Relaxed structures from a DFT study of Hf(NEtMe)4 adsorbed on α-quartz SiO2(0001) with 9.7 geminal silanols per nm²

They can include metastable forms and reference structures, such as a clean host or a free molecule. Learned potentials proposed many of the starting structures, and made any amorphous part.

The free adsorbate (C12H32HfN4), relaxed in r2SCAN+rVV10:
49
C12H32HfN4
Hf -0.118 -0.05 -0.289
C 3.472 -2.216 -0.25
C 2.916 -0.829 0.063
N 1.82 -0.423 -0.797
C 2.233 -0.134 -2.157
H 2.683 -2.967 -0.173
H 3.888 -2.264 -1.257
H 4.269 -2.478 0.449
H 3.733 -0.09 -0.001
H 2.567 -0.809 1.101
H 1.398 0.285 -2.728
H 3.048 0.607 -2.183
H 2.58 -1.023 -2.702
C -0.024 1.367 3.776
C -0.937 0.899 2.646
N -0.322 -0.044 1.734
C -0.005 -1.324 2.339
H 0.89 1.809 3.373
H 0.261 0.542 4.43
H -0.528 2.116 4.39
H -1.847 0.455 3.086
H -1.269 1.765 2.064
H 0.813 -1.269 3.069
H 0.31 -2.044 1.57
H -0.878 -1.764 2.848
C 1.086 2.926 0.018
C -0.122 3.003 -0.901
N -0.771 1.719 -1.092
C -1.903 1.846 -1.99
H 1.857 2.271 -0.394
H 0.809 2.542 1.004
H 1.524 3.915 0.161
H -0.847 3.726 -0.489
H 0.19 3.417 -1.875
H -2.38 0.878 -2.153
H -1.599 2.238 -2.973
H -2.661 2.538 -1.591
C -3.234 -0.974 0.288
C -2.666 -1.802 -0.853
N -1.279 -1.498 -1.149
C -0.789 -2.341 -2.223
H -4.293 -1.196 0.427
H -3.145 0.098 0.086
H -2.714 -1.183 1.225
H -3.277 -1.641 -1.758
H -2.775 -2.873 -0.611
H -1.377 -2.206 -3.144
H -0.843 -3.408 -1.96
H 0.254 -2.114 -2.454
